Relaxed structures from a DFT study of Co on Ir's site at the coherent twin boundary on (111) in Ir (Fm-3m)

They can include metastable forms and reference structures, such as a clean host or a free molecule. Learned potentials proposed many of the starting structures, and made any amorphous part.

A guest at one site (CoIr191, net moment 2.5 μB), relaxed in r2SCAN:
192
Lattice="8.1569 -4.7094 0 0 9.4187 0 0 0 35.5277" pbc="T T T"
Ir 6.799 -2.352 0.001
Ir 0.007 0.004 0.006
Ir 2.719 0.011 0.011
Ir 5.431 0.004 0.006
Ir 8.156 -0.003 0.001
Ir 1.369 2.349 0.011
Ir 4.069 2.349 0.011
Ir 6.796 2.357 0.001
Ir 2.719 4.701 0.006
Ir 5.439 4.707 0.001
Ir 1.362 7.064 0.001
Ir 4.076 7.064 0.001
Ir 5.438 -3.14 2.217
Ir 1.37 -0.766 2.217
Ir 4.068 -0.766 2.217
Ir 6.798 -0.785 2.217
Ir 0.021 1.57 2.217
Co 2.719 1.57 2.217
Ir 5.417 1.57 2.217
Ir 1.37 3.906 2.217
Ir 4.068 3.906 2.217
Ir 6.797 3.924 2.217
Ir 0 6.279 2.217
Ir 2.719 6.279 2.217
Ir 2.719 -1.562 4.431
Ir 5.439 -1.567 4.435
Ir 1.368 0.79 4.426
Ir 4.07 0.79 4.426
Ir 6.796 0.783 4.435
Ir 0.007 3.136 4.431
Ir 2.719 3.13 4.426
Ir 5.431 3.136 4.431
Ir 8.156 3.142 4.435
Ir 1.362 5.494 4.435
Ir 4.076 5.494 4.435
Ir 6.799 5.492 4.435
Ir 4.079 -2.352 6.643
Ir 6.8 -2.357 6.643
Ir 2.719 0.003 6.643
Ir 5.439 -0.001 6.646
Ir 1.362 2.353 6.643
Ir 4.076 2.353 6.643
Ir 6.795 2.352 6.643
Ir 0.003 4.709 6.643
Ir 2.719 4.711 6.646
Ir 5.435 4.709 6.643
Ir 8.156 4.709 6.646
Ir 1.359 7.067 6.643
Ir 5.438 -3.14 8.875
Ir 1.36 -0.785 8.876
Ir 4.078 -0.785 8.876
Ir 6.794 -0.783 8.868
Ir 0.001 1.57 8.876
Ir 2.719 1.57 8.872
Ir 5.437 1.57 8.876
Ir 1.359 3.924 8.876
Ir 4.079 3.924 8.876
Ir 6.801 3.926 8.868
Ir 0 6.279 8.875
Ir 2.719 6.275 8.868
Ir 6.797 -2.354 11.104
Ir 0 0 11.105
Ir 2.719 0 11.105
Ir 5.438 0 11.105
Ir 8.156 0 11.104
Ir 1.359 2.355 11.105
Ir 4.079 2.355 11.105
Ir 6.798 2.356 11.104
Ir 2.719 4.709 11.105
Ir 5.439 4.709 11.104
Ir 1.36 7.063 11.104
Ir 4.078 7.063 11.104
Ir 6.797 -3.924 13.314
Ir 2.719 -1.57 13.314
Ir 5.438 -1.57 13.314
Ir 1.359 0.785 13.315
Ir 4.079 0.785 13.315
Ir 6.798 0.785 13.314
Ir 0 3.14 13.314
Ir 2.719 3.14 13.315
Ir 5.438 3.14 13.314
Ir 1.359 5.494 13.314
Ir 4.078 5.494 13.314
Ir 0 7.849 13.314
Ir 5.438 -3.14 15.539
Ir 1.36 -0.785 15.539
Ir 4.078 -0.785 15.539
Ir 6.797 -0.785 15.537
Ir 0 1.57 15.539
Ir 2.719 1.57 15.538
Ir 5.438 1.57 15.539
Ir 1.359 3.924 15.539
Ir 4.079 3.924 15.539
Ir 6.797 3.925 15.537
Ir 0 6.279 15.539
Ir 2.719 6.279 15.537
Ir 4.078 -2.355 17.759
Ir 6.798 -2.355 17.759
Ir 0 0 17.76
Ir 2.719 0 17.76
Ir 5.438 0 17.76
Ir 1.36 2.355 17.76
Ir 4.078 2.355 17.76
Ir 6.797 2.355 17.759
Ir 0 4.709 17.759
Ir 2.719 4.71 17.76
Ir 5.438 4.709 17.759
Ir 1.36 7.064 17.759
Ir 6.797 -3.925 19.981
Ir 2.719 -1.57 19.981
Ir 5.438 -1.57 19.981
Ir 1.359 0.785 19.981
Ir 4.079 0.785 19.981
Ir 6.797 0.785 19.981
Ir 0 3.14 19.981
Ir 2.719 3.14 19.981
Ir 5.438 3.14 19.981
Ir 1.36 5.494 19.981
Ir 4.078 5.494 19.981
Ir 0 7.849 19.981
Ir 5.438 -3.14 22.205
Ir 1.36 -0.785 22.205
Ir 4.078 -0.785 22.205
Ir 6.797 -0.785 22.205
Ir 0 1.57 22.205
Ir 2.719 1.57 22.204
Ir 5.438 1.57 22.205
Ir 1.359 3.924 22.205
Ir 4.079 3.924 22.205
Ir 6.797 3.925 22.205
Ir 0 6.279 22.205
Ir 2.719 6.279 22.205
Ir 4.078 -2.355 24.415
Ir 6.797 -2.355 24.415
Ir 0 0 24.415
Ir 2.719 0 24.414
Ir 5.438 0 24.415
Ir 1.36 2.355 24.414
Ir 4.078 2.355 24.414
Ir 6.798 2.355 24.415
Ir 0 4.709 24.415
Ir 2.719 4.71 24.415
Ir 5.438 4.709 24.415
Ir 1.359 7.064 24.415
Ir 6.797 -3.924 26.646
Ir 2.719 -1.569 26.645
Ir 5.438 -1.57 26.646
Ir 1.36 0.785 26.643
Ir 4.078 0.785 26.643
Ir 6.797 0.785 26.646
Ir 0.001 3.139 26.645
Ir 2.719 3.139 26.643
Ir 5.437 3.139 26.645
Ir 1.359 5.494 26.646
Ir 4.079 5.494 26.646
Ir 0 7.849 26.646
Ir 4.078 -2.355 28.876
Ir 6.797 -2.355 28.876
Ir 2.719 0 28.875
Ir 5.439 -0.001 28.876
Ir 1.36 2.355 28.875
Ir 4.078 2.355 28.875
Ir 6.797 2.355 28.876
Ir 0 4.709 28.876
Ir 2.719 4.711 28.876
Ir 5.438 4.709 28.876
Ir 8.156 4.709 28.876
Ir 1.36 7.064 28.876
Ir 5.438 -3.14 31.084
Ir 1.359 -0.785 31.083
Ir 4.079 -0.785 31.083
Ir 6.8 -0.786 31.09
Ir 0 1.569 31.083
Ir 2.719 1.57 31.087
Ir 5.438 1.569 31.083
Ir 1.36 3.925 31.083
Ir 4.078 3.925 31.083
Ir 6.795 3.923 31.09
Ir 0 6.279 31.084
Ir 2.719 6.282 31.09
Ir 6.8 -3.922 33.309
Ir 2.719 -1.57 33.306
Ir 5.435 -1.569 33.309
Ir 1.361 0.786 33.309
Ir 4.077 0.786 33.309
Ir 6.795 0.787 33.309
Ir 0 3.14 33.306
Ir 2.719 3.138 33.309
Ir 5.438 3.14 33.306
Ir 1.358 5.491 33.309
Ir 4.079 5.491 33.309
Ir 0.003 7.85 33.309

A guest at one site (CoIr191, net moment 2.7 μB), relaxed in r2SCAN:
192
Lattice="8.1569 -4.7094 0 0 9.4187 0 0 0 35.5277" pbc="T T T"
Ir 4.078 -2.355 0.002
Ir 6.797 -2.355 0.002
Ir 2.719 0 0.002
Ir 5.439 -0.001 0.003
Ir 1.36 2.354 0.002
Ir 4.078 2.354 0.002
Ir 6.797 2.355 0.002
Ir 0 4.709 0.002
Ir 2.719 4.711 0.003
Ir 5.438 4.709 0.002
Ir 8.156 4.709 0.003
Ir 1.36 7.064 0.002
Ir 5.438 -3.14 2.222
Ir 1.359 -0.784 2.221
Ir 4.079 -0.784 2.221
Ir 6.8 -0.786 2.228
Ir 0.001 1.569 2.221
Ir 2.719 1.57 2.226
Ir 5.437 1.569 2.221
Ir 1.36 3.924 2.221
Ir 4.078 3.924 2.221
Ir 6.795 3.923 2.228
Ir 0 6.279 2.222
Ir 2.719 6.282 2.228
Ir 6.799 -3.922 4.448
Ir 5.435 -1.57 4.448
Ir 8.156 -1.569 4.445
Ir 1.361 0.786 4.449
Ir 4.077 0.786 4.449
Ir 6.796 0.787 4.448
Ir 2.719 3.138 4.449
Ir 5.439 3.14 4.445
Ir 1.358 5.492 4.448
Ir 4.08 5.492 4.448
Ir 0.003 7.849 4.448
Ir 2.719 7.847 4.445
Ir 4.075 -2.353 6.657
Ir 6.801 -2.353 6.657
Ir 0.008 0.004 6.659
Ir 2.719 0.013 6.672
Ir 5.43 0.004 6.659
Ir 1.37 2.348 6.672
Ir 4.067 2.348 6.672
Ir 6.794 2.356 6.657
Ir 0 4.706 6.657
Ir 2.719 4.7 6.659
Ir 5.438 4.706 6.657
Ir 1.363 7.066 6.657
Ir 5.438 -3.14 8.878
Ir 1.364 -0.768 8.878
Ir 4.074 -0.768 8.878
Ir 6.796 -0.784 8.878
Ir 0.017 1.565 8.878
Co 2.719 1.57 8.878
Ir 5.421 1.565 8.878
Ir 1.372 3.912 8.878
Ir 4.066 3.912 8.878
Ir 6.799 3.925 8.878
Ir 0 6.279 8.878
Ir 2.719 6.277 8.878
Ir 4.075 -2.353 11.1
Ir 6.801 -2.353 11.1
Ir 0.008 0.004 11.098
Ir 2.719 0.013 11.085
Ir 5.43 0.004 11.098
Ir 1.37 2.348 11.085
Ir 4.067 2.348 11.085
Ir 6.794 2.356 11.1
Ir 0 4.706 11.1
Ir 2.719 4.7 11.098
Ir 5.438 4.706 11.1
Ir 1.363 7.066 11.1
Ir 6.799 -3.922 13.309
Ir 5.435 -1.57 13.309
Ir 8.156 -1.569 13.312
Ir 1.361 0.786 13.308
Ir 4.077 0.786 13.308
Ir 6.796 0.787 13.309
Ir 2.719 3.138 13.308
Ir 5.439 3.14 13.312
Ir 1.358 5.492 13.309
Ir 4.08 5.492 13.309
Ir 0.003 7.849 13.309
Ir 2.719 7.847 13.312
Ir 5.438 -3.14 15.535
Ir 1.359 -0.784 15.535
Ir 4.079 -0.784 15.535
Ir 6.8 -0.786 15.529
Ir 0.001 1.569 15.535
Ir 2.719 1.57 15.531
Ir 5.437 1.569 15.535
Ir 1.36 3.924 15.535
Ir 4.078 3.924 15.535
Ir 6.795 3.923 15.529
Ir 0 6.279 15.535
Ir 2.719 6.282 15.529
Ir 4.078 -2.355 17.755
Ir 6.797 -2.355 17.755
Ir 2.719 0 17.755
Ir 5.439 -0.001 17.754
Ir 1.36 2.354 17.755
Ir 4.078 2.354 17.755
Ir 6.797 2.355 17.755
Ir 0 4.709 17.755
Ir 2.719 4.711 17.754
Ir 5.438 4.709 17.755
Ir 8.156 4.709 17.754
Ir 1.36 7.064 17.755
Ir 6.797 -3.924 19.976
Ir 2.719 -1.57 19.976
Ir 5.438 -1.57 19.976
Ir 1.36 0.785 19.978
Ir 4.078 0.785 19.978
Ir 6.798 0.785 19.976
Ir 0 3.139 19.976
Ir 2.719 3.139 19.978
Ir 5.438 3.139 19.976
Ir 1.359 5.494 19.976
Ir 4.079 5.494 19.976
Ir 0 7.849 19.976
Ir 5.438 -3.14 22.201
Ir 1.359 -0.785 22.202
Ir 4.078 -0.785 22.202
Ir 6.797 -0.785 22.2
Ir 0 1.57 22.202
Ir 2.719 1.57 22.202
Ir 5.438 1.57 22.202
Ir 1.359 3.925 22.202
Ir 4.078 3.925 22.202
Ir 6.798 3.925 22.2
Ir 0 6.279 22.201
Ir 2.719 6.279 22.2
Ir 4.078 -2.355 24.411
Ir 6.797 -2.355 24.411
Ir 0 0 24.411
Ir 2.719 0 24.411
Ir 5.438 0 24.411
Ir 1.36 2.355 24.411
Ir 4.078 2.355 24.411
Ir 6.797 2.355 24.411
Ir 0 4.709 24.411
Ir 2.719 4.71 24.411
Ir 5.438 4.709 24.411
Ir 1.36 7.064 24.411
Ir 6.797 -3.924 26.642
Ir 2.719 -1.57 26.642
Ir 5.438 -1.57 26.642
Ir 1.36 0.785 26.642
Ir 4.078 0.785 26.642
Ir 6.797 0.785 26.642
Ir 0 3.14 26.642
Ir 2.719 3.139 26.642
Ir 5.438 3.14 26.642
Ir 1.359 5.494 26.642
Ir 4.079 5.494 26.642
Ir 0 7.849 26.642
Ir 4.078 -2.355 28.873
Ir 6.797 -2.355 28.873
Ir 0 0 28.873
Ir 2.719 0 28.873
Ir 5.438 0 28.873
Ir 1.36 2.355 28.873
Ir 4.078 2.355 28.873
Ir 6.797 2.355 28.873
Ir 0 4.709 28.873
Ir 2.719 4.71 28.873
Ir 5.438 4.709 28.873
Ir 1.36 7.064 28.873
Ir 5.438 -3.14 31.083
Ir 1.359 -0.785 31.083
Ir 4.078 -0.785 31.083
Ir 6.797 -0.785 31.085
Ir 0 1.57 31.083
Ir 2.719 1.57 31.083
Ir 5.438 1.57 31.083
Ir 1.359 3.925 31.083
Ir 4.078 3.925 31.083
Ir 6.798 3.925 31.085
Ir 0 6.279 31.083
Ir 2.719 6.279 31.085
Ir 6.797 -3.924 33.309
Ir 2.719 -1.57 33.308
Ir 5.438 -1.57 33.309
Ir 1.36 0.785 33.307
Ir 4.078 0.785 33.307
Ir 6.798 0.785 33.309
Ir 0 3.139 33.308
Ir 2.719 3.139 33.307
Ir 5.438 3.139 33.308
Ir 1.359 5.494 33.309
Ir 4.079 5.494 33.309
Ir 0 7.849 33.309

A guest at one site (CoIr191, net moment 2.7 μB), relaxed in r2SCAN:
192
Lattice="8.1569 -4.7094 0 0 9.4187 0 0 0 35.5277" pbc="T T T"
Ir 4.081 -2.356 0.008
Ir 6.798 -2.354 -0.001
Ir 0 0 0.003
Ir 2.719 -0.001 -0.001
Ir 5.438 0 0.001
Ir 1.359 2.355 -0.001
Ir 4.076 2.353 0.008
Ir 6.797 2.355 -0.001
Ir 0 4.713 0.008
Ir 2.719 4.709 0.001
Ir 5.437 4.709 -0.001
Ir 1.36 7.064 -0.001
Ir 5.438 -3.14 2.22
Ir 1.357 -0.784 2.223
Ir 4.076 -0.782 2.223
Ir 6.797 -0.788 2.223
Ir 0 1.567 2.223
Ir 2.719 1.57 2.22
Ir 5.441 1.571 2.223
Ir 1.36 3.921 2.223
Ir 4.081 3.927 2.223
Ir 6.8 3.926 2.223
Ir 0 6.279 2.22
Ir 2.716 6.28 2.223
Ir 5.437 -1.572 4.447
Ir 4.077 0.787 4.447
Ir 6.8 0.785 4.447
Ir 2.72 3.137 4.447
Ir 1.357 5.494 4.447
Ir 4.08 5.496 4.447
Ir 6.805 -3.929 4.453
Ir 2.712 -1.566 4.451
Ir 1.352 0.781 4.453
Ir 0 3.132 4.451
Ir 5.445 3.143 4.451
Ir 0 7.857 4.453
Ir 5.438 0 6.65
Ir 2.719 4.709 6.65
Ir 4.079 -2.355 6.652
Ir 6.809 -2.376 6.651
Co 0 0 6.651
Ir 2.695 0 6.651
Ir 1.347 2.333 6.651
Ir 4.078 2.355 6.652
Ir 6.81 2.376 6.651
Ir 0 4.71 6.652
Ir 5.462 4.709 6.651
Ir 1.347 7.085 6.651
Ir 5.443 -3.143 8.869
Ir 1.352 -0.781 8.862
Ir 4.077 -0.786 8.875
Ir 6.799 -0.786 8.875
Ir 0 1.561 8.862
Ir 2.714 1.567 8.869
Ir 5.438 1.572 8.875
Ir 1.357 3.923 8.875
Ir 4.08 3.923 8.875
Ir 6.805 3.929 8.862
Ir 0 6.285 8.869
Ir 2.719 6.281 8.875
Ir 4.079 -2.355 11.104
Ir 6.797 -2.355 11.102
Ir 0 0 11.085
Ir 2.719 0.001 11.102
Ir 5.438 0 11.103
Ir 1.36 2.354 11.102
Ir 4.078 2.355 11.104
Ir 6.798 2.355 11.102
Ir 0 4.71 11.104
Ir 2.719 4.709 11.103
Ir 5.438 4.71 11.102
Ir 1.359 7.064 11.102
Ir 6.799 -3.925 13.311
Ir 2.718 -1.569 13.313
Ir 5.439 -1.571 13.31
Ir 1.358 0.784 13.311
Ir 4.077 0.785 13.31
Ir 6.798 0.786 13.31
Ir 0 3.139 13.313
Ir 2.718 3.139 13.31
Ir 5.439 3.14 13.313
Ir 1.359 5.495 13.31
Ir 4.08 5.494 13.31
Ir 0 7.851 13.311
Ir 5.438 -3.14 15.536
Ir 1.359 -0.785 15.536
Ir 4.079 -0.785 15.535
Ir 6.797 -0.784 15.535
Ir 0 1.57 15.536
Ir 2.719 1.57 15.536
Ir 5.438 1.569 15.535
Ir 1.36 3.925 15.535
Ir 4.078 3.925 15.535
Ir 6.797 3.924 15.536
Ir 0 6.279 15.536
Ir 2.719 6.279 15.535
Ir 4.079 -2.355 17.756
Ir 6.798 -2.355 17.758
Ir 0 0 17.757
Ir 2.719 0 17.758
Ir 5.438 0 17.756
Ir 1.359 2.355 17.758
Ir 4.078 2.354 17.756
Ir 6.797 2.355 17.758
Ir 0 4.71 17.756
Ir 2.719 4.709 17.756
Ir 5.438 4.709 17.758
Ir 1.359 7.064 17.758
Ir 6.797 -3.924 19.978
Ir 2.719 -1.57 19.978
Ir 5.438 -1.57 19.978
Ir 1.36 0.785 19.978
Ir 4.079 0.785 19.978
Ir 6.797 0.785 19.978
Ir 0 3.14 19.978
Ir 2.719 3.14 19.978
Ir 5.438 3.14 19.978
Ir 1.36 5.494 19.978
Ir 4.078 5.494 19.978
Ir 0 7.849 19.978
Ir 5.438 -3.14 22.203
Ir 1.359 -0.785 22.203
Ir 4.078 -0.785 22.203
Ir 6.797 -0.785 22.203
Ir 0 1.57 22.203
Ir 2.719 1.57 22.203
Ir 5.438 1.57 22.203
Ir 1.359 3.925 22.203
Ir 4.078 3.924 22.203
Ir 6.797 3.924 22.203
Ir 0 6.279 22.203
Ir 2.719 6.279 22.203
Ir 4.078 -2.355 24.413
Ir 6.797 -2.355 24.413
Ir 0 0 24.412
Ir 2.719 0 24.413
Ir 5.438 0 24.413
Ir 1.36 2.355 24.413
Ir 4.078 2.355 24.413
Ir 6.797 2.355 24.413
Ir 0 4.709 24.413
Ir 2.719 4.709 24.413
Ir 5.438 4.709 24.413
Ir 1.36 7.064 24.413
Ir 6.797 -3.925 26.643
Ir 2.719 -1.57 26.643
Ir 5.438 -1.57 26.643
Ir 1.359 0.785 26.643
Ir 4.078 0.785 26.643
Ir 6.797 0.785 26.643
Ir 0 3.14 26.643
Ir 2.719 3.14 26.643
Ir 5.438 3.14 26.643
Ir 1.36 5.494 26.643
Ir 4.079 5.494 26.643
Ir 0 7.849 26.643
Ir 4.078 -2.354 28.875
Ir 6.797 -2.354 28.874
Ir 0 0 28.874
Ir 2.719 0 28.874
Ir 5.438 0 28.874
Ir 1.36 2.355 28.874
Ir 4.079 2.355 28.875
Ir 6.797 2.354 28.874
Ir 0 4.709 28.875
Ir 2.719 4.709 28.874
Ir 5.438 4.709 28.874
Ir 1.36 7.064 28.874
Ir 5.438 -3.14 31.084
Ir 1.359 -0.785 31.082
Ir 4.079 -0.785 31.085
Ir 6.797 -0.785 31.085
Ir 0 1.569 31.082
Ir 2.719 1.57 31.084
Ir 5.438 1.57 31.085
Ir 1.36 3.925 31.085
Ir 4.078 3.925 31.085
Ir 6.798 3.925 31.082
Ir 0 6.28 31.084
Ir 2.719 6.279 31.085
Ir 6.797 -3.925 33.308
Ir 2.719 -1.57 33.309
Ir 5.438 -1.57 33.308
Ir 1.359 0.785 33.308
Ir 4.078 0.785 33.308
Ir 6.798 0.785 33.308
Ir 0 3.14 33.309
Ir 2.719 3.14 33.308
Ir 5.437 3.139 33.309
Ir 1.359 5.494 33.308
Ir 4.078 5.494 33.308
Ir 0 7.849 33.308

A guest at one site (CoIr191, net moment 2.5 μB), relaxed in r2SCAN:
192
Lattice="8.1569 -4.7094 0 0 9.4187 0 0 0 35.5277" pbc="T T T"
Ir 6.798 -2.355 0
Ir 0.002 0.001 0.002
Ir 2.717 0.001 0.002
Ir 5.436 0.002 0.003
Ir 8.156 -0.003 0.003
Ir 1.359 2.352 0.002
Ir 4.078 2.355 0
Ir 6.8 2.355 0.003
Ir 2.72 4.706 0.003
Ir 5.44 4.712 0.003
Ir 1.359 7.064 0
Ir 4.075 7.065 0.003
Ir 5.44 -3.137 2.222
Ir 1.359 -0.775 2.231
Ir 4.072 -0.781 2.226
Ir 6.796 -0.788 2.222
Ir 0.009 1.565 2.231
Ir 2.71 1.565 2.231
Ir 5.436 1.572 2.222
Ir 1.359 3.917 2.226
Ir 4.08 3.922 2.222
Ir 6.804 3.928 2.226
Ir 0.003 6.279 2.222
Ir 2.716 6.279 2.222
Ir 6.819 -3.924 4.44
Ir 2.708 -1.551 4.44
Ir 5.437 -1.569 4.44
Co 1.359 0.785 4.439
Ir 4.057 0.785 4.44
Ir 6.797 0.785 4.441
Ir 0.011 3.121 4.44
Ir 2.708 3.121 4.44
Ir 5.438 3.14 4.44
Ir 1.359 5.494 4.44
Ir 4.078 5.494 4.441
Ir 0.011 7.867 4.44
Ir 4.079 -2.351 6.644
Ir 6.804 -2.359 6.639
Ir 0.012 0.007 6.633
Ir 2.707 0.007 6.633
Ir 5.436 -0.002 6.644
Ir 1.359 2.341 6.633
Ir 4.072 2.351 6.639
Ir 6.796 2.358 6.644
Ir 0.003 4.709 6.644
Ir 2.716 4.709 6.644
Ir 5.44 4.707 6.644
Ir 1.359 7.072 6.639
Ir 5.439 -3.141 8.872
Ir 1.359 -0.785 8.874
Ir 4.075 -0.783 8.877
Ir 6.8 -0.785 8.872
Ir 0 1.57 8.874
Ir 2.719 1.57 8.874
Ir 5.436 1.568 8.872
Ir 1.359 3.921 8.877
Ir 4.076 3.924 8.872
Ir 6.801 3.926 8.877
Ir -0.001 6.281 8.872
Ir 2.72 6.281 8.872
Ir 4.079 -2.354 11.102
Ir 6.797 -2.355 11.103
Ir 0 0 11.104
Ir 2.719 0 11.104
Ir 5.437 -0.001 11.102
Ir 1.359 2.355 11.104
Ir 4.079 2.355 11.103
Ir 6.796 2.356 11.102
Ir 0.001 4.71 11.102
Ir 2.718 4.71 11.102
Ir 5.438 4.708 11.102
Ir 1.359 7.064 11.103
Ir 6.797 -3.924 13.313
Ir 2.719 -1.57 13.313
Ir 5.438 -1.57 13.313
Ir 1.359 0.785 13.313
Ir 4.078 0.785 13.313
Ir 6.797 0.785 13.311
Ir 0 3.139 13.313
Ir 2.719 3.139 13.313
Ir 5.438 3.14 13.313
Ir 1.359 5.494 13.313
Ir 4.078 5.494 13.311
Ir 0 7.849 13.313
Ir 5.438 -3.139 15.537
Ir 1.359 -0.785 15.537
Ir 4.079 -0.785 15.537
Ir 6.797 -0.785 15.537
Ir 0 1.57 15.537
Ir 2.719 1.57 15.537
Ir 5.438 1.57 15.537
Ir 1.359 3.925 15.537
Ir 4.078 3.924 15.537
Ir 6.797 3.924 15.537
Ir 0 6.279 15.537
Ir 2.719 6.279 15.537
Ir 4.078 -2.355 17.758
Ir 6.797 -2.355 17.758
Ir 0 0 17.758
Ir 2.719 0 17.758
Ir 5.438 0 17.758
Ir 1.359 2.355 17.758
Ir 4.078 2.355 17.758
Ir 6.797 2.355 17.758
Ir 0 4.709 17.758
Ir 2.719 4.709 17.758
Ir 5.438 4.709 17.758
Ir 1.359 7.064 17.758
Ir 6.797 -3.924 19.98
Ir 2.719 -1.57 19.98
Ir 5.438 -1.57 19.98
Ir 1.359 0.785 19.98
Ir 4.078 0.785 19.98
Ir 6.797 0.785 19.979
Ir 0 3.14 19.98
Ir 2.719 3.14 19.98
Ir 5.438 3.14 19.98
Ir 1.359 5.494 19.98
Ir 4.078 5.494 19.979
Ir 0 7.849 19.98
Ir 5.438 -3.14 22.204
Ir 1.359 -0.785 22.204
Ir 4.079 -0.785 22.204
Ir 6.797 -0.785 22.204
Ir 0 1.57 22.204
Ir 2.719 1.57 22.204
Ir 5.438 1.57 22.204
Ir 1.359 3.925 22.204
Ir 4.078 3.924 22.204
Ir 6.797 3.924 22.204
Ir 0 6.279 22.204
Ir 2.719 6.279 22.204
Ir 4.078 -2.355 24.414
Ir 6.797 -2.355 24.414
Ir 0 0 24.413
Ir 2.719 0 24.413
Ir 5.438 0 24.414
Ir 1.359 2.355 24.413
Ir 4.079 2.355 24.414
Ir 6.797 2.355 24.414
Ir 0 4.709 24.414
Ir 2.719 4.709 24.414
Ir 5.438 4.709 24.414
Ir 1.359 7.064 24.414
Ir 6.797 -3.924 26.644
Ir 2.719 -1.57 26.644
Ir 5.438 -1.57 26.646
Ir 1.359 0.785 26.644
Ir 4.079 0.785 26.644
Ir 6.797 0.785 26.644
Ir 0 3.14 26.644
Ir 2.719 3.14 26.644
Ir 5.438 3.14 26.646
Ir 1.359 5.494 26.646
Ir 4.078 5.494 26.644
Ir 0 7.849 26.644
Ir 4.079 -2.355 28.876
Ir 6.798 -2.355 28.875
Ir 0 0 28.874
Ir 2.719 0 28.874
Ir 5.438 0 28.876
Ir 1.359 2.354 28.874
Ir 4.078 2.355 28.875
Ir 6.797 2.355 28.876
Ir 0 4.71 28.876
Ir 2.719 4.71 28.876
Ir 5.438 4.709 28.876
Ir 1.359 7.064 28.875
Ir 5.438 -3.139 31.085
Ir 1.359 -0.785 31.084
Ir 4.079 -0.785 31.085
Ir 6.797 -0.785 31.085
Ir 0 1.57 31.084
Ir 2.719 1.57 31.084
Ir 5.438 1.57 31.085
Ir 1.359 3.925 31.085
Ir 4.079 3.924 31.085
Ir 6.797 3.924 31.085
Ir 0 6.279 31.085
Ir 2.719 6.279 31.085
Ir 6.797 -3.925 33.307
Ir 2.719 -1.57 33.307
Ir 5.441 -1.571 33.314
Ir 1.359 0.785 33.31
Ir 4.079 0.784 33.307
Ir 6.797 0.785 33.308
Ir 0 3.14 33.307
Ir 2.719 3.14 33.307
Ir 5.435 3.138 33.314
Ir 1.359 5.497 33.314
Ir 4.078 5.494 33.308
Ir -0.001 7.849 33.307
